Relaxed structures: amorphous SiO2/HfO2 with an oxide layer of 75% V and 25% Ga

Each slab has the added oxide between SiO2 below and HfO2 above. Learned potentials melted, quenched and relaxed it. DFT then relaxed only its middle, for up to 12 steps.

A slab (Ga2Hf24O114Si24V6), relaxed in r2SCAN:
170
Lattice="10.5 0 0 0 10.5 0 0 0 30" pbc="T T F"
O 7.487 4.775 5.322
O 4.785 4.361 5.431
O 6.222 2.207 5.594
O 2.153 3.563 5.791
O 9.976 4.324 5.755
O 9.567 6.902 5.787
Si 6.265 3.812 5.88
O 1.538 8.068 6.007
O 0.274 1.742 6.081
Si 8.825 5.439 6.085
O 8.296 1.01 6.247
O 9.984 9.557 6.176
O 6.051 10.086 6.154
Si 0.625 3.317 6.325
Si 3.409 4.463 6.314
O 2.889 5.972 6.335
O 4.306 8.141 6.411
Si 10.488 8.053 6.525
Si 6.728 1.001 6.578
Si 9.77 0.587 6.668
Si 2.859 7.511 6.775
Si 5.507 8.925 7.157
O 6.395 3.799 7.5
O 8.242 5.737 7.571
O 6.797 7.999 7.595
O 3.838 4.085 7.848
O 0.604 3.731 7.879
O 6.477 1.127 8.206
O 0.049 7.833 8.177
O 9.853 0.628 8.275
Si 7.15 6.618 8.388
O 2.609 7.785 8.359
Si 5.287 4.387 8.51
O 4.895 9.647 8.475
O 5.663 5.964 8.576
Si 1.28 8.185 9.178
Si 5.727 0.228 9.333
Si 0.516 3.461 9.503
Si 0.195 0.506 9.621
O 1.225 9.767 9.576
O 0.941 1.918 9.809
O 7.788 7.032 9.807
O 5.42 3.647 9.921
O 9.538 3.839 10.07
O 4.638 0.996 10.226
O 6.912 10.104 10.297
O 1.439 4.347 10.496
O 1.259 7.288 10.498
O 7.55 2.043 10.617
O 9.56 0.305 10.747
Si 8 0.566 11.051
Si 6.444 3.141 11.067
O 7.335 4.417 11.411
Si 8.117 7.081 11.369
O 3.198 2.838 11.468
Si 8.966 4.381 11.5
Si 4.237 1.635 11.666
O 3.126 5.724 11.703
O 9.224 5.966 11.733
Si 2.462 4.231 11.753
Si 2.229 7.104 11.784
O 3.215 8.396 11.843
O 8.92 8.447 11.852
O 5.573 2.4 12.217
O 6.745 7.133 12.23
O 3.675 0.462 12.601
O 7.983 0.346 12.682
O 9.456 3.547 12.786
O 1.256 7.024 13.064
Si 3.651 9.399 13.06
O 2.05 4.054 13.347
V 8.8 9.41 13.277
O 5.197 9.011 13.4
Si 6.257 7.833 13.614
O 10.28 9.495 14.015
O 7.164 4.143 14.097
O 7.643 8.556 14.222
O 2.656 9.192 14.29
V 8.784 3.679 14.512
O 5.783 6.75 14.672
Hf 1.121 7.966 14.77
O 0.043 4.441 15.018
V 1.671 4.46 15.016
O 8.782 2.208 15.079
O 2.125 6.064 15.437
Hf 6.44 5.178 15.662
O 9.973 7.429 15.819
O 5.051 3.893 16.021
O 8.405 4.812 16.081
O 2.16 3.414 16.369
O 1.999 8.257 16.729
O 1.069 0.555 16.992
O 4.1 6.208 17.177
Hf 9.313 6.256 17.212
O 6.929 6.446 17.436
O 0.748 5.847 17.604
V 2.318 6.492 17.637
Ga 1.583 2.179 17.746
Hf 4.114 3.88 17.71
V 1.468 9.601 17.786
Ga 5.334 7.272 18.061
O 3.435 1.992 18.212
O 6.35 0.77 18.633
O 5.675 4.002 18.843
O 2.683 4.926 18.8
O 0.318 9.003 18.758
O 8.911 4.694 18.898
O 5.147 8.899 18.926
O 0.435 2.622 19.043
O 9.016 7.235 18.961
O 2.437 7.419 19.025
O 2.603 10.083 19.01
Hf 4.471 0.515 19.356
O 8.766 10.043 19.416
Hf 7.487 6.011 19.668
O 5.523 6.48 19.751
V 7.543 0.58 19.864
Hf 9.682 3.491 20.228
O 8.147 2.104 20.39
Hf 2.217 5.769 20.641
Hf 9.483 8.46 20.593
O 4.852 1.872 20.655
Hf 5.505 3.667 20.818
Hf 2.111 8.878 20.772
O 0.726 7.331 20.875
O 7.522 7.6 20.94
Hf 5.421 8.197 20.907
O 3.992 9.88 21.131
O 6.866 10.153 21.146
O 0.525 4.707 21.151
O 7.332 4.678 21.173
O 3.527 7.352 21.192
O 3.862 4.687 21.252
O 0.42 9.88 21.259
O 2.146 3.486 22.89
O 5.648 3.482 22.888
O 9.143 3.484 22.887
O 2.15 8.735 22.894
O 5.643 8.734 22.888
O 9.145 8.733 22.891
O 2.145 0.763 23.086
O 5.643 0.762 23.087
O 9.145 0.76 23.084
O 2.146 6.013 23.085
O 5.646 6.011 23.082
O 9.146 6.012 23.085
Hf 0.395 4.901 23.372
Hf 3.895 4.899 23.371
Hf 7.395 4.899 23.371
Hf 3.894 10.148 23.376
Hf 7.393 10.149 23.373
Hf 0.395 10.15 23.375
Hf 2.145 2.236 24.475
Hf 5.645 2.236 24.475
Hf 9.144 2.237 24.472
Hf 2.147 7.484 24.477
Hf 5.646 7.485 24.473
Hf 9.146 7.485 24.476
O 0.392 3.532 24.846
O 3.896 3.531 24.846
O 7.395 3.533 24.849
O 7.393 8.782 24.847
O 0.394 1.091 24.899
O 3.893 1.089 24.901
O 7.395 1.091 24.897
O 0.396 6.34 24.899
O 3.897 6.338 24.897
O 7.396 6.34 24.897
O 0.394 8.781 24.85
O 3.898 8.78 24.852

A slab (Ga2Hf24O114Si24V6), relaxed in r2SCAN:
170
Lattice="10.5 0 0 0 10.5 0 0 0 30" pbc="T T F"
O 8.751 1.072 5.377
O 0.899 1.515 5.494
O 9.747 3.645 5.584
O 7.981 8.925 5.654
O 6.188 0.344 5.854
O 3.649 1.097 5.909
O 9.071 6.394 5.861
Si 9.928 2.061 5.964
Si 7.746 10.481 6.094
O 7.373 4.471 6.233
Si 8.949 4.845 6.366
Si 2.13 1.106 6.492
Si 8.864 7.868 6.536
O 10.311 8.581 6.615
Si 5.07 1.144 6.707
O 5.533 2.681 6.873
O 1.906 10.106 7.069
Si 6.373 3.944 7.384
O 9.815 1.931 7.593
O 2.064 2.247 7.625
O 8.029 0.079 7.7
O 5.334 5.141 7.724
Si 0.784 9.171 7.752
O 9.45 4.824 7.923
O 8.181 7.773 8.021
O 4.922 0.519 8.207
O 1.421 7.861 8.437
Si 9.256 0.728 8.532
O 7.304 3.575 8.677
O 10.433 10.126 8.764
O 3.167 4.187 8.874
Si 4.35 5.271 8.993
Si 2.384 2.801 9.089
O 3.718 6.763 9.073
Si 8.447 4.584 9.213
Si 2.662 7.907 9.51
Si 4.146 0.303 9.609
Si 8.504 7.327 9.555
O 3.378 9.367 9.585
O 7.697 5.936 9.703
O 3.176 1.591 9.834
O 0.972 2.969 9.818
O 10.043 6.915 9.878
O 9.13 1.427 9.972
O 5.089 4.941 10.405
O 9.176 3.953 10.482
Si 10.087 2.626 10.553
O 8.117 8.432 10.693
O 5.123 0.354 10.92
O 1.894 7.651 10.921
Si 0.494 6.847 11.198
O 0.875 5.364 11.641
O 4.766 2.781 11.906
Si 4.982 4.392 11.931
O 10.465 2.228 12.047
Si 8.722 8.555 12.207
Si 4.78 1.226 12.255
O 10.083 7.625 12.344
O 9.274 10.076 12.534
O 6.436 4.635 12.657
O 3.762 5.057 12.731
O 3.288 0.728 12.752
Ga 1.994 4.995 13.022
O 7.697 8.109 13.358
O 5.744 0.891 13.501
Si 10.463 2.817 13.547
O 3.584 8.576 13.498
O 1.245 9.789 13.591
O 9.232 3.878 13.675
Si 2.848 10.059 13.731
Si 10.201 10.363 13.83
O 1.337 3.555 13.922
O 1.574 6.692 13.911
V 7.539 4.292 14.004
O 10.25 1.382 14.368
O 7.029 2.811 14.74
Si 6.426 1.303 14.932
V 0.711 7.742 14.852
O 9.794 9.16 14.918
O 7.463 5.511 15.027
O 7.556 0.162 15.166
V 3.92 8.142 15.168
Hf 7.645 8.731 15.258
O 3.266 10.174 15.308
O 3.793 6.503 15.454
O 5.519 8.513 15.45
O 10.348 6.681 15.834
O 1.891 8.333 15.972
O 5.506 1.386 16.217
O 1.541 4.662 16.845
O 1.613 1.809 16.862
O 9.508 3.24 17.093
O 4.51 3.721 17.132
O 7.678 7.95 17.063
Hf 2.338 0.05 17.214
Hf 3.479 5.293 17.241
V 0.664 3.221 17.4
V 0.529 6.85 17.598
O 4.514 6.954 18.018
O 10.289 8.283 18.007
O 3.999 0.391 18.132
Hf 5.313 2.107 18.066
Ga 6.211 7.456 18.113
O 2.098 6.873 18.195
O 7.102 0.98 18.637
O 10.007 1.081 18.562
O 10.113 5.891 18.652
Hf 8.58 2.441 18.947
O 6.693 3.42 18.886
O 7.23 6.106 18.867
O 1.652 9.973 18.948
O 0.676 3.438 19.052
O 3.448 4.933 19.307
Hf 8.685 7.575 19.265
O 6.804 8.614 19.446
O 3.656 2.372 19.531
O 3.842 8.847 20.049
Hf 3.534 6.97 20.073
Hf 0.063 0.127 20.153
Hf 3.451 0.224 20.246
O 8.826 3.945 20.308
O 9.082 9.239 20.295
Hf 7.152 10.37 20.334
Hf 6.857 4.861 20.387
Hf 0.216 4.922 20.509
V 3.524 3.73 20.596
O 5.364 0.782 20.766
O 8.725 1.251 20.773
O 5.309 6.415 20.833
O 1.664 6.493 20.825
O 1.724 1.03 20.924
O 8.948 6.433 20.869
O 5.199 3.784 21.064
O 1.878 3.801 21.156
O 0.047 5.193 22.494
O 3.538 5.185 22.491
O 7.04 5.186 22.489
O 0.039 10.442 22.488
O 3.54 10.437 22.486
O 7.044 10.436 22.487
O 0.042 2.47 22.68
O 3.541 2.463 22.683
O 7.043 2.462 22.683
O 0.043 7.718 22.682
O 3.542 7.712 22.685
O 7.043 7.712 22.683
Hf 5.291 1.349 22.97
Hf 1.79 1.351 22.969
Hf 8.793 1.35 22.972
Hf 1.791 6.599 22.977
Hf 5.292 6.599 22.974
Hf 8.794 6.601 22.973
Hf 0.043 3.936 24.075
Hf 3.541 3.934 24.074
Hf 7.042 3.934 24.072
Hf 0.043 9.188 24.073
Hf 3.543 9.186 24.071
Hf 7.044 9.185 24.072
O 5.29 5.227 24.447
O 8.789 5.228 24.444
O 1.79 10.48 24.441
O 5.292 10.478 24.443
O 8.79 10.479 24.447
O 1.79 2.786 24.498
O 5.292 2.786 24.497
O 8.794 2.787 24.5
O 1.792 5.229 24.453
O 1.792 8.039 24.501
O 5.293 8.037 24.497
O 8.794 8.037 24.5

A slab (Ga2Hf24O114Si24V6), relaxed in r2SCAN:
170
Lattice="10.5 0 0 0 10.5 0 0 0 30" pbc="T T F"
O 8.5 3.417 5.059
O 6.526 1.433 5.577
Si 7.221 2.867 5.978
O 3.839 0.305 6.147
O 5.876 3.805 6.191
Si 9.366 3.855 6.448
Si 5.399 0.698 6.543
O 9.153 5.465 6.601
O 0.466 3.497 6.668
O 6.089 9.77 6.811
O 1.533 9.385 6.998
Si 2.679 0.043 7.295
O 8.234 2.994 7.33
O 3.312 3.668 7.291
O 7.688 7.738 7.389
O 1.906 1.447 7.526
Si 4.943 3.433 7.502
Si 1.785 3.06 7.593
O 5.182 1.82 7.734
Si 8.811 6.591 7.721
O 10.291 7.312 7.914
Si 6.584 8.789 7.978
Si 1.046 8.331 8.177
O 2.461 7.602 8.62
O 5.242 8.067 8.601
O 3.459 9.999 8.64
O 5.672 4.279 8.681
O 8.081 5.749 8.919
O 7.314 9.8 9.027
O 1.367 3.552 9.09
Si 3.756 8.474 9.172
O 0.505 9.265 9.391
Si 6.945 4.726 9.572
O 7.715 3.405 10.156
Si 1.84 4.277 10.49
O 3.314 5.017 10.515
Si 7.419 9.84 10.638
O 0.658 5.366 10.838
O 6.076 5.356 10.796
O 3.912 8.656 10.77
Si 0.14 9.85 10.833
O 0.79 0.817 10.942
O 9.008 9.8 11.021
O 6.728 0.767 11.086
O 6.521 8.643 11.295
Si 4.613 5.336 11.5
O 1.856 3.115 11.629
Si 8.405 3.398 11.615
O 9.775 2.603 11.775
O 8.676 4.952 11.908
Si 5.023 8.32 11.931
Si 0.756 1.996 12.05
Si 10.129 5.614 12.081
O 0.883 9.072 12.058
O 4.631 6.774 12.231
O 9.769 7.162 12.357
Si 6.708 1.285 12.616
O 4.457 4.279 12.723
O 7.427 2.751 12.768
Si 0.182 8.208 13.214
O 7.645 0.118 13.299
O 5.303 1.401 13.359
O 0.302 4.933 13.384
O 4.95 9.051 13.361
O 0.975 1.504 13.58
O 7.463 7.777 14.008
O 1.118 7.303 14.153
O 9.831 9.223 14.196
V 3.894 4.367 14.409
V 8.086 9.372 14.4
Si 0.95 5.743 14.647
O 2.454 5.215 14.843
Si 4.954 1.689 14.937
O 3.685 2.701 14.94
O 7.766 5.227 15.007
O 9.164 1.784 15.153
V 0.393 1.456 15.318
O 5.044 4.974 15.324
Si 7.58 6.776 15.353
Hf 5.058 8.991 15.363
O 3.505 7.767 15.521
O 4.506 0.343 15.626
O 6.263 2.391 15.614
Hf 7.945 3.314 15.565
O 7.205 9.75 15.736
O 0.03 5.473 15.912
O 6.191 7.22 16.118
O 0.821 2.818 16.238
O 8.764 7.436 16.215
O 0.696 0.197 16.317
O 1.434 7.427 16.945
V 3.058 7.646 17.194
O 8.592 3.571 17.415
O 4.437 8.963 17.405
Hf 10.1 6.689 17.479
Ga 10.37 3.018 17.833
O 3.821 6.233 17.812
Ga 5.649 6.801 17.823
O 0.378 4.722 18.441
O 6.056 5.121 18.441
O 10.48 8.319 18.693
O 0.065 1.486 18.784
O 8.714 6.404 18.949
O 6.21 0.383 19.033
O 2.707 8.387 19.075
O 2.889 0.412 19.203
O 2.946 3.127 19.151
O 5.957 7.985 19.171
Hf 0.963 10.13 19.176
Hf 7.855 4.564 19.338
Hf 4.52 9.702 19.368
Hf 4.328 4.447 19.632
O 6.239 3.043 19.747
O 2.365 5.541 20.04
O 9.228 3.358 20.103
V 0.841 4.733 20.149
O 9.665 10.053 20.224
V 6.262 1.43 20.37
Hf 9.611 7.997 20.541
Hf 2.855 1.921 20.746
Hf 9.772 1.535 20.84
O 0.011 5.961 20.838
O 4.521 6.139 20.795
Hf 2.784 7.385 20.858
O 1.173 0.755 21.014
O 4.693 0.838 20.952
O 7.386 5.472 21.014
Hf 6.302 7.099 20.966
O 7.757 1.165 21.13
O 1.059 3.377 21.241
O 1.017 8.461 21.228
O 4.367 8.677 21.218
O 4.173 3.488 21.346
O 7.824 8.443 21.31
O 2.639 2.223 22.959
O 6.135 2.227 22.962
O 9.641 2.231 22.958
O 2.64 7.475 22.951
O 6.14 7.479 22.955
O 9.64 7.48 22.959
O 2.64 4.749 23.147
O 6.141 4.753 23.149
O 6.142 10.006 23.148
O 9.641 10.007 23.145
O 9.639 4.758 23.156
O 2.641 10.002 23.153
Hf 0.887 3.639 23.441
Hf 4.39 3.634 23.441
Hf 7.891 3.641 23.443
Hf 0.89 8.889 23.437
Hf 4.392 8.888 23.437
Hf 7.891 8.89 23.437
Hf 2.641 0.972 24.544
Hf 6.141 0.972 24.543
Hf 9.642 0.974 24.539
Hf 2.641 6.222 24.534
Hf 6.141 6.225 24.538
Hf 9.641 6.228 24.544
O 0.887 2.266 24.916
O 4.386 2.267 24.919
O 7.892 2.266 24.913
O 0.893 7.518 24.91
O 4.39 7.517 24.909
O 7.89 7.519 24.911
O 0.892 5.076 24.967
O 4.39 5.076 24.961
O 7.888 5.077 24.972
O 0.889 10.324 24.966
O 4.393 10.325 24.965
O 7.892 10.324 24.965

A slab (Ga2Hf24O114Si24V6), relaxed in r2SCAN:
170
Lattice="10.5 0 0 0 10.5 0 0 0 30" pbc="T T F"
O 1.021 2.878 5.486
O 8.848 3.365 5.466
O 9.662 0.844 5.617
O 8.934 8.699 5.613
O 3.728 3.622 5.652
O 1.872 5.429 5.673
O 8.555 5.945 5.696
O 6.349 4.383 5.948
O 5.6 1.878 5.954
Si 10.038 2.383 6.006
Si 2.183 3.877 6.081
Si 7.954 4.515 6.212
O 3.03 7.819 6.3
Si 8.817 10.15 6.348
Si 5.149 3.364 6.4
Si 9.135 7.288 6.415
O 4.617 9.996 6.469
O 7.244 10.468 6.465
Si 1.817 6.752 6.628
O 0.26 7.228 6.593
Si 5.798 0.552 6.845
Si 4.233 8.568 7.135
O 5.679 7.827 7.33
O 10.024 2.492 7.634
O 2.139 3.711 7.702
O 8.171 4.303 7.828
O 8.223 7.359 7.774
O 9.385 9.998 7.849
O 4.959 3.397 8.027
O 2.187 6.271 8.139
O 5.723 0.973 8.427
Si 6.803 7.678 8.499
Si 9.48 3.697 8.576
O 3.749 8.803 8.649
O 1.15 9.013 8.647
O 0.044 4.913 8.678
Si 1.66 4.864 8.735
O 3.053 1.652 8.981
Si 4.638 2.084 8.952
Si 10.202 9.527 9.131
O 6.486 6.276 9.261
O 6.802 8.909 9.522
Si 2.479 8.922 9.639
O 0.304 0.521 9.65
Si 1.809 1.12 9.957
O 9.343 3.11 10.091
O 2.451 4.809 10.189
O 9.24 8.831 10.256
O 5.188 2.353 10.415
O 2.568 10.303 10.55
Si 6.283 6.07 10.841
O 2.354 7.802 10.757
O 1.353 2.385 10.879
Si 7.696 8.731 10.879
O 4.678 6.276 11.108
O 6.576 4.532 11.319
Si 10.322 2.759 11.353
Si 3.404 5.231 11.471
O 7.272 7.237 11.484
Si 5.565 3.284 11.663
O 7.198 9.851 11.939
O 4.139 3.915 12.101
O 9.744 1.476 12.188
O 10.425 4.042 12.323
Ga 3.068 7.785 12.414
O 6.168 2.196 12.695
O 2.758 6.022 12.711
O 10.158 9.297 12.663
O 4.155 9.256 13.002
Hf 5.852 0.287 13.089
O 10.374 6.563 13.076
Si 10.284 0.351 13.197
Si 9.988 5.031 13.533
Si 0.146 8.04 13.604
O 1.313 0.584 13.657
O 8.369 4.987 13.723
O 1.758 8.331 13.801
O 4.082 1.12 14.098
Hf 2.797 10.069 14.388
O 9.35 0.339 14.547
O 7.065 8.372 14.487
O 6.86 0.352 14.777
O 5.775 5.914 14.839
O 0.131 4.595 14.954
O 9.762 8.277 14.98
V 8.421 9.448 15.133
Hf 7.337 4.627 15.313
V 5.894 7.487 15.437
V 4.419 2.12 15.634
O 5.936 3.075 15.632
O 4.256 8.317 15.589
O 8.452 2.879 15.741
Ga 7.149 1.614 16.148
O 3.206 2.948 16.393
O 2.306 9.788 16.384
O 4.814 0.865 16.551
Hf 10.003 3.812 16.684
O 8.365 5.466 16.748
O 8.197 9.651 16.718
O 6.5 7.336 16.916
V 3.201 8.474 16.996
O 0.746 2.449 17.184
O 2.283 7.006 17.169
O 7.015 1.191 17.901
O 0.56 5.091 18.027
Hf 2.303 2.69 18.412
O 8.55 3.638 18.402
O 4.059 8.622 18.396
V 1.902 5.911 18.536
O 9.18 8.114 18.551
O 3.511 1.222 18.68
O 9.123 0.906 18.84
O 3.136 4.663 18.822
Hf 7.918 6.339 18.777
Hf 7.836 9.745 18.895
O 6.309 5.265 19.147
V 7.891 2.366 19.237
O 6.769 7.906 19.379
O 1.425 6.826 19.828
O 1.142 2.387 19.93
O 6.238 2.676 19.885
O 6.175 10.188 19.948
O 0.897 9.716 19.997
Hf 4.733 1.105 20.203
Hf 4.86 4.585 20.246
Hf 10.473 0.921 20.326
Hf 10.265 8.108 20.251
Hf 5.015 8.318 20.283
O 8.921 6.413 20.523
O 4.151 6.444 20.643
O 8.794 2.457 20.71
O 3.796 2.894 20.736
O 8.872 9.677 20.704
O 3.798 9.837 20.794
O 4.932 1.077 22.378
O 10.18 1.074 22.359
O 4.93 4.575 22.378
O 10.18 4.569 22.363
O 4.933 8.071 22.377
O 10.18 8.075 22.361
O 2.404 1.073 22.566
O 7.651 1.07 22.562
O 2.406 4.569 22.568
O 7.651 4.571 22.556
O 2.407 8.074 22.567
O 7.652 8.07 22.553
Hf 8.769 2.821 22.841
Hf 8.771 6.321 22.84
Hf 8.768 9.82 22.84
Hf 3.522 2.821 22.864
Hf 3.523 6.322 22.861
Hf 3.521 9.824 22.86
Hf 0.928 1.071 23.949
Hf 0.931 8.072 23.948
Hf 6.187 1.069 23.96
Hf 0.932 4.568 23.951
Hf 6.188 4.57 23.957
Hf 6.189 8.068 23.955
O 4.893 2.825 24.337
O 10.137 2.82 24.316
O 4.892 6.322 24.337
O 10.138 6.322 24.315
O 4.892 9.824 24.332
O 10.136 9.826 24.314
O 2.079 2.818 24.385
O 7.336 2.822 24.373
O 2.078 6.321 24.377
O 7.336 6.321 24.371
O 2.077 9.821 24.381
O 7.335 9.815 24.374

A slab (Ga2Hf24O114Si24V6), relaxed in r2SCAN:
170
Lattice="10.5 0 0 0 10.5 0 0 0 30" pbc="T T F"
O 0.058 4.29 5.329
O 0.013 8.662 5.321
O 9.067 2.102 5.438
O 8.322 10.027 5.4
O 1.52 6.485 5.572
O 8.272 7.332 5.595
O 6.614 1.457 5.719
O 2.605 4.09 5.694
O 2.578 8.879 5.661
O 8.034 4.657 5.792
Si 9.26 3.594 5.998
Si 1.286 8.006 6.05
Si 9.034 8.709 5.971
Si 8.101 0.973 6.074
Si 1.323 4.971 6.069
O 4.821 10.1 6.084
O 4.25 2.17 6.178
O 4.728 7.453 6.215
O 4.949 4.838 6.517
Si 3.943 8.838 6.511
Si 5.319 1.043 6.574
Si 3.852 3.66 6.607
Si 8.076 6.075 6.598
Si 5.199 6.271 7.221
O 6.773 6.34 7.482
O 9.481 3.463 7.615
O 9.126 8.83 7.595
O 8.233 0.871 7.697
O 1.112 4.947 7.697
O 9.29 6.03 7.68
O 1.049 8.034 7.662
O 3.565 8.89 8.09
O 5.707 0.946 8.165
O 3.523 3.583 8.167
Si 10.117 4.784 8.319
Si 10.39 8.672 8.598
O 4.507 6.543 8.669
Si 7.152 0.854 8.916
O 1.491 1.993 8.944
O 0.13 10.239 9.118
Si 3.742 7.814 9.322
Si 2.613 3.193 9.488
Si 0.325 1.205 9.799
O 10.376 7.702 9.814
O 7.563 9.921 9.781
O 9.459 2.17 9.932
O 7.626 4.35 9.926
O 9.938 5.063 9.884
O 2.454 7.121 9.986
O 7.896 7.139 9.961
O 6.932 1.891 10.139
O 2.084 4.546 10.291
Si 8.479 5.692 10.373
Si 8.143 2.913 10.497
O 4.564 8.564 10.47
O 3.45 2.439 10.66
Si 7.875 8.601 10.771
Si 2.151 5.986 11.134
O 0.672 1.058 11.362
Si 0.207 8.018 11.372
O 9.243 8.69 11.699
O 1.365 9.092 11.673
O 5.455 0.041 11.829
O 0.722 6.542 11.814
O 6.75 8.402 11.879
Si 5.211 8.874 11.924
O 8.532 5.66 11.992
O 7.906 2.909 12.129
Si 3.332 2.214 12.282
Si 1.407 0.043 12.407
V 6.267 1.433 12.437
O 3.182 6.092 12.361
O 2.9 0.659 12.551
O 4.893 2.418 12.832
O 2.365 3.205 13.064
V 8.624 4.33 13.116
O 4.501 8.216 13.158
O 10.183 3.932 13.467
O 6.943 0.974 13.766
O 0.626 10.441 13.79
V 3.195 7.095 14.022
O 2.271 8.376 14.311
O 7.733 4.813 14.377
Hf 1.456 4.065 14.639
O 2.018 5.929 14.67
V 0.425 9.446 15.324
O 4.332 6.625 15.517
O 3.696 4.074 15.639
O 0.145 7.782 15.585
O 9.391 10.058 15.75
O 8.157 2.575 15.828
O 1.474 2.791 16.033
O 10.147 4.912 15.957
O 6.527 0.02 16.41
Hf 8.185 4.446 16.463
V 4.518 5.196 16.473
O 1.422 9.958 16.544
O 4.01 9.274 16.622
O 6.148 4.736 16.714
Hf 8.381 0.948 16.762
O 8.274 6.607 16.777
Hf 10.293 6.541 17.135
V 5.475 9.594 17.328
O 10.066 1.643 17.713
Hf 1.291 2.647 17.961
O 3.881 5.178 18.224
O 1.184 7.88 18.249
O 6.381 8.31 18.155
O 1.004 5.139 18.301
Hf 2.549 9.676 18.273
O 8.629 4.639 18.422
O 2.366 1.136 18.456
Ga 7.545 6.644 18.472
O 7.637 1.328 18.647
O 4.824 0.036 18.684
O 3.742 8.05 18.979
Hf 2.432 6.442 19.154
O 9.32 6.963 19.151
O 9.696 9.982 19.27
Ga 6.109 1.037 19.665
Hf 9.373 1.502 19.731
O 0.281 2.995 19.703
O 6.234 6.287 19.733
Hf 4.713 4.435 20.102
Hf 9.929 4.829 20.061
Hf 5.423 8.19 20.125
Hf 10.467 8.445 20.102
O 5.798 2.724 20.237
O 1.801 9.44 20.257
O 3.091 3.432 20.473
O 6.568 9.918 20.453
O 0.967 6.495 20.588
O 8.477 3.194 20.715
O 3.562 6.059 20.83
O 8.99 0.617 21.513
O 4.17 8.843 21.637
O 1.114 1.101 21.692
O 0.78 4.352 21.823
O 9.077 5.439 21.849
O 9.249 8.27 21.905
O 5.66 4.653 21.965
O 6.565 8.028 22.047
Hf 2.168 2.822 22.211
Hf 7.152 3.135 22.232
Hf 2.454 9.977 22.246
Hf 7.594 9.873 22.314
O 6.457 1.213 22.387
Hf 2.06 6.084 22.468
O 1.602 8.053 22.583
O 3.481 1.373 22.738
Hf 7.731 6.557 22.994
Hf 10.151 1.058 23.157
O 3.096 4.279 23.217
O 8.785 2.553 23.278
Hf 9.94 4.366 23.374
Hf 4.939 8.193 23.45
Hf 10.324 8.337 23.615
O 7.662 4.629 23.68
O 3.643 6.607 23.675
Hf 5.067 0.964 23.82
O 0.748 2.747 23.799
Hf 4.95 4.866 23.78
O 8.974 10.015 23.822
O 0.972 10.109 23.767
O 0.523 6.026 23.86
O 6.258 9.774 23.94
O 3.745 9.755 23.979
O 6.028 6.579 24.213
O 5.397 2.914 24.294
O 8.79 7.315 24.387
